Relaxed point defects in LiK7Pb8O12 (R3)

Each is one defect in a periodic cell, named by the atoms that it adds and removes. Nearby atoms may have rearranged, and its site needn't be the most stable one. Unless it was free, the lattice is the bulk crystal's, which may come from another functional.

One Pb vacancy (K21Li3O36Pb23), relaxed in r2SCAN:
83
Lattice="-5.8809 -10.186 0 0 20.3721 0 5.8809 10.186 -14.502" pbc="T T T"
O 1.696 12.84 -14.425
O 4.39 22.669 -14.425
O 5.675 25.607 -14.425
Pb -0.067 3.465 -13.308
Pb 2.914 8.396 -13.308
Pb 0 13.581 -13.265
Pb 3.034 18.697 -13.308
O 1.557 4.444 -12.165
O 1.254 9.312 -12.165
K 3.054 11.518 -12.227
O 3.07 16.802 -12.165
K 0.26 17.258 -12.227
K 2.567 22.155 -12.227
Li 0 0 -12.122
O -0.221 1.885 -11.955
O 4.359 9.053 -11.955
O 1.743 19.621 -11.955
K 0 6.791 -11.719
Pb -0.208 10.306 -10.911
Pb 2.941 15.039 -10.911
Pb 3.148 25.586 -10.911
K 0.251 3.478 -9.842
K 2.743 8.665 -9.842
O 1.01 11.732 -9.753
O 1.097 15.381 -9.753
K 2.886 18.416 -9.842
O 3.774 23.818 -9.753
Li 0 13.581 -9.582
O -1.5 5.642 -9.46
O 1.745 6.066 -9.46
O -0.244 8.664 -9.46
Pb 2.831 12.014 -8.55
Pb -0.059 16.817 -8.55
Pb 3.108 22.099 -8.55
Pb 0 6.791 -8.351
O 1.358 2.577 -7.481
O 2.97 10.074 -7.481
O 1.552 17.907 -7.481
K 0.221 10.332 -7.345
K 2.703 15.397 -7.345
K 2.957 25.2 -7.345
K 0 0 -7.017
O -1.471 12.387 -6.918
O 1.769 12.905 -6.918
O -0.299 15.452 -6.918
Pb -2.982 -1.881 -6.16
Pb -0.138 3.523 -6.16
Pb -2.761 8.544 -6.16
Pb 0 13.581 -5.86
K -2.865 1.402 -4.99
O 1.075 4.956 -5.002
O -2.127 6.777 -5.002
O 1.051 8.639 -5.002
K -3.234 11.966 -4.99
K 0.218 17.19 -4.99
Li 0 6.791 -4.82
O -1.542 -1.047 -4.737
O -0.136 1.859 -4.737
O 1.678 19.56 -4.737
Pb -3.012 -4.946 -3.731
Pb -2.777 5.081 -3.731
Pb -0.092 10.05 -3.731
Pb 0 0 -3.574
O -4.382 1.032 -2.795
O -4.584 5.875 -2.795
O -2.796 13.465 -2.795
K -3.21 -1.592 -2.554
K 0.226 3.577 -2.554
K -2.897 8.202 -2.554
K 0 13.581 -2.176
O -4.125 -4.092 -2.094
O -1.481 5.619 -2.094
O -0.274 8.66 -2.094
Pb -2.843 1.655 -1.321
Pb -3.027 11.821 -1.321
Pb -0.012 17.083 -1.321
Pb 0 6.791 -1.056
O -4.601 -7.57 -0.258
O -2.905 -0.2 -0.258
O -4.256 7.77 -0.258
K -5.636 0.164 -0.091
K -3.205 5.223 -0.091
K -2.921 14.985 -0.091
